Relaxed structures: CdSnTeO6

In CdSnTeO6, every Cd atom was replaced by Mg or Zn. Each began in the structure of CdSnTeO6, and the atoms and the lattice relaxed within its symmetry.

CdSnTeO6 (P312), relaxed in r2SCAN (our DFT code):
{"group": "P312", "cell": {"a": 5.284, "c": 4.806}, "sites": [["Cd", "1a", 0, 0, 0], ["O", "6l", 0.3737, 0.0181, 0.7239], ["Sn", "1d", "1/3", "2/3", 0.5], ["Te", "1f", "2/3", "1/3", 0.5]]}

CdSnTeO6 (P312), relaxed in SCAN+rVV10 (VASP):
{"group": "P312", "cell": {"a": 5.285, "c": 4.757}, "sites": [["Cd", "1a", 0, 0, 0], ["O", "6l", 0.3737, 0.0181, 0.7261], ["Sn", "1d", "1/3", "2/3", 0.5], ["Te", "1f", "2/3", "1/3", 0.5]]}

MgSnTeO6 (P312), relaxed in PBEsol (our DFT code):
{"group": "P312", "cell": {"a": 5.206, "c": 4.537}, "sites": [["Mg", "1a", 0, 0, 0], ["O", "6l", 0.3589, 0.0176, 0.7368], ["Sn", "1d", "1/3", "2/3", 0.5], ["Te", "1f", "2/3", "1/3", 0.5]]}

MgSnTeO6 (P312), relaxed in SCAN+rVV10 (VASP):
{"group": "P312", "cell": {"a": 5.185, "c": 4.474}, "sites": [["Mg", "1a", 0, 0, 0], ["O", "6l", 0.3578, 0.0182, 0.7376], ["Sn", "1d", "1/3", "2/3", 0.5], ["Te", "1f", "2/3", "1/3", 0.5]]}

ZnSnTeO6 (P312), relaxed in PBEsol (our DFT code):
{"group": "P312", "cell": {"a": 5.215, "c": 4.482}, "sites": [["O", "6l", 0.3583, 0.0171, 0.7393], ["Sn", "1d", "1/3", "2/3", 0.5], ["Te", "1f", "2/3", "1/3", 0.5], ["Zn", "1a", 0, 0, 0]]}

ZnSnTeO6 (P312), relaxed in SCAN+rVV10 (VASP):
{"group": "P312", "cell": {"a": 5.2, "c": 4.443}, "sites": [["O", "6l", 0.3585, 0.0177, 0.7389], ["Sn", "1d", "1/3", "2/3", 0.5], ["Te", "1f", "2/3", "1/3", 0.5], ["Zn", "1a", 0, 0, 0]]}

ZnSnTeO6 (P312), held on the lattice of CdSnTeO6, relaxed in r2SCAN (our DFT code):
{"group": "P312", "cell": {"a": 5.284, "c": 4.806}, "sites": [["O", "6l", 0.364, 0.0184, 0.725], ["Sn", "1d", "1/3", "2/3", 0.5], ["Te", "1f", "2/3", "1/3", 0.5], ["Zn", "1a", 0, 0, 0]]}

ZnSnTeO6 (P312), held on the lattice of CdSnTeO6, relaxed in PBEsol (our DFT code):
{"group": "P312", "cell": {"a": 5.295, "c": 4.789}, "sites": [["O", "6l", 0.3628, 0.0177, 0.7278], ["Sn", "1d", "1/3", "2/3", 0.5], ["Te", "1f", "2/3", "1/3", 0.5], ["Zn", "1a", 0, 0, 0]]}

ZnSnTeO6 (P312), held on the lattice of CdSnTeO6, relaxed in SCAN+rVV10 (VASP):
{"group": "P312", "cell": {"a": 5.285, "c": 4.757}, "sites": [["O", "6l", 0.363, 0.0183, 0.7272], ["Sn", "1d", "1/3", "2/3", 0.5], ["Te", "1f", "2/3", "1/3", 0.5], ["Zn", "1a", 0, 0, 0]]}
